Relaxed structures: K2HfPoO6

One point defect at a time was put into K2HfPoO6: K vacancy; Hf-on-K antisite. The perfect cell has 30 atoms. In each cell the atoms and the lattice relaxed.

K2HfPoO6 (Fm-3m), relaxed in r2SCAN+D3(BJ):
{"group": "Fm-3m", "cell": {"a": 8.184}, "sites": [["Hf", "4a", 0, 0, 0], ["K", "8c", 0.25, 0.25, 0.25], ["O", "24e", 0, 0, 0.2522], ["Po", "4b", 0, 0, 0.5]]}

A neutral K vacancy in K2HfPoO6 (Fm-3m), 30-atom cell, relaxed in r2SCAN:
{"group": "I-4m2", "cell": {"a": 5.788, "c": 24.605}, "sites": [["Hf", "2c", 0, 0.5, 0.25], ["Hf", "4f", 0, 0.5, 0.5813], ["K", "2a", 0, 0, 0], ["K", "4e", 0, 0, 0.1666], ["K", "4e", 0, 0, 0.3347], ["O", "4f", 0, 0.5, 0.0007], ["O", "4f", 0, 0.5, 0.166], ["O", "4f", 0, 0.5, 0.6677], ["O", "8h", 0.248, 0.252, 0.75], ["O", "16j", 0.2436, 0.2482, 0.0854], ["Po", "2d", 0, 0.5, 0.75], ["Po", "4f", 0, 0.5, 0.0825]]}

A neutral K vacancy in K2HfPoO6 (Fm-3m), 30-atom cell, relaxed in PBEsol:
{"group": "I-4m2", "cell": {"a": 5.788, "c": 24.601}, "sites": [["Hf", "2b", 0, 0, 0.5], ["Hf", "4e", 0, 0, 0.1687], ["K", "2c", 0, 0.5, 0.25], ["K", "4f", 0, 0.5, 0.0833], ["K", "4f", 0, 0.5, 0.5845], ["O", "4e", 0, 0, 0.0826], ["O", "4e", 0, 0, 0.2504], ["O", "4e", 0, 0, 0.4164], ["O", "8g", 0.2487, 0.2487, 0], ["O", "16j", 0.2442, 0.2529, 0.3357], ["Po", "2a", 0, 0, 0], ["Po", "4e", 0, 0, 0.3325]]}

A neutral K vacancy in K2HfPoO6 (Fm-3m), 30-atom cell, relaxed in r2SCAN+D3(BJ):
{"group": "I-4m2", "cell": {"a": 5.773, "c": 24.536}, "sites": [["Hf", "2c", 0, 0.5, 0.25], ["Hf", "4f", 0, 0.5, 0.5813], ["K", "2a", 0, 0, 0], ["K", "4e", 0, 0, 0.1667], ["K", "4e", 0, 0, 0.3347], ["O", "4f", 0, 0.5, 0.0008], ["O", "4f", 0, 0.5, 0.166], ["O", "4f", 0, 0.5, 0.6676], ["O", "8h", 0.2479, 0.2521, 0.75], ["O", "16j", 0.2437, 0.2483, 0.0854], ["Po", "2d", 0, 0.5, 0.75], ["Po", "4f", 0, 0.5, 0.0826]]}

A neutral Hf-on-K antisite in K2HfPoO6 (Fm-3m), 30-atom cell, relaxed in r2SCAN:
{"group": "I-4m2", "cell": {"a": 5.879, "c": 24.83}, "sites": [["Hf", "2b", 0, 0, 0.5], ["Hf", "2d", 0, 0.5, 0.75], ["Hf", "4e", 0, 0, 0.1701], ["K", "2c", 0, 0.5, 0.25], ["K", "4f", 0, 0.5, 0.0774], ["K", "4f", 0, 0.5, 0.5838], ["O", "4e", 0, 0, 0.0869], ["O", "4e", 0, 0, 0.2498], ["O", "4e", 0, 0, 0.4187], ["O", "8g", 0.2487, 0.2487, 0], ["O", "16j", 0.2166, 0.2744, 0.8151], ["Po", "2a", 0, 0, 0], ["Po", "4e", 0, 0, 0.3307]]}

A neutral Hf-on-K antisite in K2HfPoO6 (Fm-3m), 30-atom cell, relaxed in PBEsol:
{"group": "I-4m2", "cell": {"a": 5.873, "c": 24.836}, "sites": [["Hf", "2b", 0, 0, 0.5], ["Hf", "2d", 0, 0.5, 0.75], ["Hf", "4e", 0, 0, 0.17], ["K", "2c", 0, 0.5, 0.25], ["K", "4f", 0, 0.5, 0.0759], ["K", "4f", 0, 0.5, 0.5831], ["O", "4e", 0, 0, 0.088], ["O", "4e", 0, 0, 0.2497], ["O", "4e", 0, 0, 0.4179], ["O", "8g", 0.2486, 0.2486, 0.5], ["O", "16j", 0.2163, 0.2747, 0.8146], ["Po", "2a", 0, 0, 0], ["Po", "4e", 0, 0, 0.3308]]}

A neutral Hf-on-K antisite in K2HfPoO6 (Fm-3m), 30-atom cell, relaxed in r2SCAN+D3(BJ):
{"group": "I-4m2", "cell": {"a": 5.859, "c": 24.77}, "sites": [["Hf", "2b", 0, 0, 0.5], ["Hf", "2d", 0, 0.5, 0.75], ["Hf", "4e", 0, 0, 0.17], ["K", "2c", 0, 0.5, 0.25], ["K", "4f", 0, 0.5, 0.0777], ["K", "4f", 0, 0.5, 0.584], ["O", "4e", 0, 0, 0.0868], ["O", "4e", 0, 0, 0.2498], ["O", "4e", 0, 0, 0.4187], ["O", "8g", 0.2488, 0.2488, 0], ["O", "16j", 0.2167, 0.2743, 0.8151], ["Po", "2a", 0, 0, 0], ["Po", "4e", 0, 0, 0.3308]]}
